Relaxed surfaces of InGa4Sb5 (I-4)

Miller indices refer to the conventional cell with roughly a = 9.8 Å, c = 6.2 Å. A slab's termination, or an adsorbate's site, needn't be the most stable one. Unless it was free, the lattice is the bulk crystal's, which may come from another functional.

A (312) slab (20 Ga, 5 In and 25 Sb atoms), relaxed in r2SCAN with the first 10 atoms held:
50
Lattice="7.6096 0 0 2.5254 17.9399 0 0 0 23.3498" pbc="T T F"
Sb 2.486 9.808 11.565
Sb 5.181 16.997 11.649
In 0 0 11.671
Sb 7.59 2.818 11.685
Ga 5.046 3.603 11.651
Ga 2.512 7.148 11.676
Ga 7.627 10.787 11.66
Sb 7.601 13.455 11.671
Ga 5.085 14.342 11.698
Sb 5.013 6.257 11.785
Sb 5.139 6.291 6.889
Sb 7.924 13.503 7.003
Sb 5.186 17.328 7.02
Sb 7.714 2.82 7.118
Sb 2.698 9.936 7.06
In 5.442 14.619 7.724
Ga 0.321 0.288 7.807
Ga 5.376 3.834 7.801
Ga 2.929 7.398 7.771
Ga 8.01 11.003 7.799
Ga 1.241 3.549 9.433
In 6.276 7.132 9.379
Ga 3.744 10.753 9.391
Ga 8.819 14.284 9.408
Sb 8.787 16.964 9.377
Ga 6.3 17.924 9.383
Sb 3.765 2.659 9.509
Sb 1.339 6.205 9.483
Sb 6.294 9.961 9.49
Sb 3.725 13.414 9.582
Sb 3.736 2.627 13.766
Sb 6.397 9.797 13.81
Ga 1.246 3.571 13.93
Sb 1.234 6.253 13.857
Sb 3.74 13.535 13.861
Ga 8.799 14.335 13.925
Ga 6.278 17.903 13.927
Ga 6.316 7.133 13.971
In 3.722 10.707 13.972
Sb 8.782 17.001 13.966
Ga 0.385 0.219 15.549
Ga 5.437 14.627 15.526
In 5.441 3.866 15.609
Ga 2.832 7.466 15.567
Ga 7.947 10.985 15.555
Sb 7.726 13.525 16.246
Sb 7.92 2.742 16.301
Sb 5.191 6.568 16.338
Sb 5.226 17.144 16.272
Sb 2.559 9.92 16.466

A (120) slab (20 Ga, 5 In and 25 Sb atoms), relaxed in r2SCAN:
50
Lattice="6.22 0 0 0 21.9621 0 0 0 23.3073" pbc="T T F"
Sb 1.622 0.033 6.873
Sb 1.383 13.03 6.997
Sb 1.343 17.708 7.012
Sb 1.473 4.405 7.063
Sb 1.523 8.759 7.067
In 2.754 15.378 7.712
Ga 2.775 2.226 7.756
Ga 2.793 6.568 7.817
Ga 2.779 10.95 7.798
Ga 2.764 19.795 7.752
In 0.175 21.957 9.339
Ga 0.147 4.39 9.389
Sb 4.89 6.608 9.384
Ga 0.147 8.831 9.363
Ga 0.177 13.139 9.39
Ga 0.164 17.575 9.415
Sb 4.739 2.284 9.484
Sb 4.8 10.986 9.477
Sb 4.902 15.358 9.513
Sb 4.73 19.674 9.49
Sb 1.564 8.885 11.641
Ga 3.218 10.981 11.63
Sb 1.732 13.191 11.582
Ga 3.243 15.394 11.607
Ga 3.218 2.196 11.677
Sb 1.564 4.292 11.667
In 3.206 6.589 11.654
Sb 1.669 17.57 11.654
Ga 3.243 19.745 11.7
Sb 1.732 21.948 11.725
Sb 4.8 2.191 13.83
Sb 4.739 10.893 13.823
Sb 4.73 15.466 13.817
Sb 4.902 19.781 13.795
Ga 0.177 0.038 13.917
Ga 0.147 4.347 13.944
Sb 4.89 6.569 13.924
Ga 0.147 8.787 13.918
Ga 0.164 17.565 13.893
In 0.175 13.182 13.968
Ga 2.779 2.228 15.51
Ga 2.793 6.609 15.49
Ga 2.775 10.951 15.551
Ga 2.764 15.345 15.555
In 2.754 19.761 15.596
Sb 1.523 4.418 16.24
Sb 1.473 8.773 16.244
Sb 1.383 0.147 16.311
Sb 1.343 17.432 16.295
Sb 1.622 13.144 16.435

A (312) slab (40 Ga, 10 In and 50 Sb atoms), relaxed in r2SCAN with the first 40 atoms held:
100
Lattice="15.2192 0 0 2.5254 17.9399 0 0 0 25.3283" pbc="T T F"
Sb 3.757 13.389 11.346
Sb 11.367 13.389 11.346
Sb 3.926 2.638 11.429
Sb 11.536 2.638 11.429
Ga 6.317 7.184 11.432
Ga 13.927 7.184 11.432
Ga 8.898 14.368 11.44
Ga 16.508 14.368 11.44
In 1.271 3.581 11.452
In 8.881 3.581 11.452
Sb 1.252 6.399 11.466
Sb 8.861 6.399 11.466
Ga 3.783 10.728 11.457
Ga 11.392 10.728 11.457
Sb 8.872 17.036 11.452
Sb 16.482 17.036 11.452
Ga 6.356 17.923 11.478
Ga 13.966 17.923 11.478
Sb 6.284 9.838 11.565
Sb 13.893 9.838 11.565
Sb 5.028 6.215 13.544
Sb 12.638 6.215 13.544
Ga 7.588 0.01 13.629
Ga 15.198 0.01 13.629
Ga 2.56 7.194 13.638
Ga 10.169 7.194 13.638
Sb 2.534 9.862 13.649
Sb 10.143 9.862 13.649
Sb 7.723 13.404 13.627
Sb 15.332 13.404 13.627
In 5.067 14.347 13.649
In 12.677 14.347 13.649
Ga 5.054 3.555 13.654
Ga 12.663 3.555 13.654
Ga 7.627 10.749 13.676
Ga 15.237 10.749 13.676
Sb 5.048 17.165 13.664
Sb 12.658 17.165 13.664
Sb 7.555 2.664 13.763
Sb 15.164 2.664 13.763
Sb 15.713 5.827 7.737
Sb 7.759 2.776 8.931
Sb 15.406 2.898 8.876
Sb 10.536 10.048 8.977
Sb 7.799 13.771 9.048
Sb 13.011 6.323 9.084
Sb 5.111 6.395 9.087
Sb 2.827 9.805 9.06
Sb 15.397 13.775 9.063
Sb 5.321 17.187 9.097
Sb 12.84 17.204 9.141
Ga 2.451 7.106 9.241
Ga 13.134 3.792 9.746
Ga 5.513 3.887 9.728
Ga 10.536 7.559 9.729
In 8.004 11.054 9.725
In 15.639 11.051 9.708
Ga 0.466 0.258 9.76
Ga 7.983 0.307 9.79
Ga 5.445 14.649 9.797
Ga 13.054 14.673 9.806
Sb 8.816 16.983 15.749
Sb 16.416 16.975 15.737
Sb 3.791 2.682 15.825
Sb 8.993 6.246 15.832
Sb 1.172 6.308 15.795
Sb 13.93 9.768 15.834
Sb 6.285 9.942 15.84
Ga 11.405 0.004 15.902
Sb 11.434 2.701 15.866
Ga 1.294 3.638 15.92
Ga 8.894 3.575 15.925
Ga 3.718 10.732 15.904
Ga 11.439 10.763 15.869
Sb 3.722 13.404 15.944
Sb 11.341 13.423 15.934
Ga 8.824 14.308 15.897
Ga 16.433 14.306 15.905
Ga 6.317 17.935 15.898
In 6.279 7.106 15.95
In 13.411 6.788 16.246
Ga 13.375 4.119 17.088
Ga 10.881 7.663 17.091
Ga 15.58 10.997 17.45
Ga 5.393 3.906 17.529
Ga 2.838 7.396 17.484
Ga 7.997 11.029 17.497
Ga 5.466 14.576 17.51
Ga 13.087 14.58 17.51
In 0.376 0.293 17.58
In 8.012 0.301 17.576
Sb 2.656 9.931 18.224
Sb 10.333 10.005 18.193
Sb 15.379 13.519 18.23
Sb 7.783 13.556 18.243
Sb 7.76 3.008 18.291
Sb 15.438 3.005 18.299
Sb 5.391 17.104 18.265
Sb 13.011 17.102 18.273
Sb 5.069 6.349 18.426

A (100) slab (24 Ga, 6 In and 30 Sb atoms), relaxed in r2SCAN with the first 24 atoms held:
60
Lattice="9.8218 0 0 0 12.44 0 0 0 29.0727" pbc="T T F"
In 4.911 3.11 12.081
Sb 0 4.665 12.081
In 4.911 9.33 12.081
Sb 0 10.885 12.081
Ga 1.929 0.005 13.063
Sb 6.953 1.464 13.111
Ga 1.929 6.225 13.063
Sb 6.953 7.684 13.111
Ga 8.84 3.105 14.01
Ga 8.84 9.325 14.01
Sb 3.881 4.756 14.123
Sb 3.881 10.976 14.123
Sb 1.03 1.646 14.949
Sb 1.03 7.866 14.949
Ga 5.893 6.215 15.062
Ga 5.893 12.435 15.062
Ga 2.981 3.115 16.01
Sb 7.779 4.574 15.962
Ga 2.981 9.335 16.01
Sb 7.779 10.795 15.962
In 0 0 16.992
Sb 4.911 1.555 16.992
In 0 6.22 16.992
Sb 4.911 7.775 16.992
Sb 4.299 2.085 7.261
Sb 2.33 4.14 7.933
In 9.52 11.678 7.934
Sb 2.249 10.599 7.965
Ga 6.383 2.783 8.659
Ga 7.698 9.872 8.675
Sb 8.993 7.645 8.938
Ga 3.711 0.107 9.017
Sb 8.756 1.692 9.155
Ga 3.665 5.699 9.527
Ga 0.969 9.354 10.014
Sb 5.804 11.078 10.031
Ga 1.031 3.158 10.104
Sb 6.066 4.892 10.148
Sb 2.834 7.698 11.036
Ga 7.86 0.014 11.095
Sb 2.82 1.468 11.101
Ga 8.073 6.416 11.083
Ga 6.666 3.297 17.991
Sb 2.078 4.588 18.036
Ga 6.867 9.354 17.977
Sb 2.09 10.796 17.972
Sb 8.668 1.778 18.934
Ga 3.879 0.047 18.97
Sb 8.929 7.976 19.034
Ga 3.943 6.243 19.055
Ga 1.246 2.588 19.546
Sb 5.975 11.024 19.926
Sb 5.743 4.534 20.13
Ga 1.206 9.437 20.058
Ga 7.036 6.763 20.384
Ga 8.349 12.113 20.424
Sb 2.581 1.031 21.141
Sb 2.664 7.485 21.107
In 5.215 8.565 21.139
Sb 0.615 11.413 21.815

A (130) slab (32 Ga, 8 In and 40 Sb atoms), relaxed in r2SCAN:
80
Lattice="6.22 0 0 0 31.0592 0 0 0 26.7637" pbc="T T F"
Sb 4.836 2.538 7.626
Sb 1.202 18.137 7.65
Sb 5.471 28.861 7.646
Sb 4.632 6.911 7.995
Sb 1.118 22.44 8.035
Ga 6.163 0.306 8.253
Ga 1.954 15.679 8.523
Ga 6.025 4.718 8.574
Sb 4.677 11.826 8.623
Ga 2.498 20.225 8.624
In 5.903 9.281 8.951
In 2.513 24.686 9.017
Sb 1.373 27.389 9.152
Ga 0.161 13.854 9.322
Ga 3.481 29.065 9.495
Sb 4.487 15.777 9.553
Sb 2.078 0.269 9.742
Ga 5.94 18.007 9.849
Ga 3.463 2.52 9.928
Sb 1.825 4.606 10.27
Ga 3.341 6.814 10.34
Sb 4.511 20.185 10.327
Ga 6.128 22.353 10.44
Sb 1.895 9.068 10.704
Ga 3.346 11.359 10.945
Sb 4.707 24.616 10.89
Ga 0.07 26.767 11.423
Sb 1.51 13.249 11.546
Sb 4.708 28.811 11.81
In 3.031 15.556 11.958
In 0.305 30.989 11.972
Sb 1.238 17.766 12.099
Sb 4.896 2.242 12.157
Ga 0.272 4.352 12.444
Ga 2.91 19.831 12.443
Sb 4.968 6.557 12.463
Sb 1.551 22.115 12.566
Ga 0.167 8.796 12.761
Ga 3.13 24.257 13.037
Sb 4.745 10.893 13.213
Sb 1.635 26.378 13.551
Ga 0.02 13.014 13.726
Ga 3.277 28.475 14.003
Sb 4.661 15.156 14.198
Ga 3.382 1.859 14.319
Ga 6.02 17.44 14.32
Sb 1.858 30.714 14.301
Sb 1.786 3.97 14.607
Sb 4.348 19.505 14.665
In 3.415 6.282 14.792
In 6.141 21.715 14.806
Sb 1.598 8.46 14.954
Sb 4.62 24.022 15.217
Ga 3.18 10.504 15.341
Ga 0.236 25.912 15.819
Sb 1.597 12.655 15.874
Sb 5.005 28.203 16.059
Ga 3.018 14.918 16.323
Sb 1.401 17.086 16.437
Ga 0.231 30.457 16.423
Sb 4.935 1.606 16.493
Ga 0.353 3.692 16.836
Ga 2.83 19.264 16.915
Sb 5.188 5.943 17.022
Sb 1.377 21.494 17.211
Ga 0.371 8.206 17.269
Ga 3.271 23.417 17.441
Sb 4.483 9.882 17.612
In 5.623 12.585 17.747
In 2.793 27.99 17.813
Ga 5.608 17.046 18.14
Sb 1.567 25.445 18.141
Ga 2.915 1.494 18.19
Ga 5.064 21.592 18.24
Ga 3.053 5.906 18.511
Sb 4.228 14.831 18.729
Sb 1.522 30.36 18.769
Sb 1.726 3.674 19.137
Sb 2.361 8.41 19.117
Sb 4.312 19.134 19.114
